Relaxed structures: bilayer Nb2AgS4

The layers stand free in vacuum.

One layer alone (1 Ag, 2 Nb and 4 S atoms), relaxed in r2SCAN+rVV10:
7
Lattice="3.3702 0 0 -1.6851 2.9187 0 0 0 37.8" pbc="T T F"
S 0 0 20.413
Nb 1.685 0.973 21.917
S 0 0 23.471
Ag 0 0 25.871
S 1.685 0.973 27.7
Nb 0 0 29.272
S 1.685 0.973 30.78
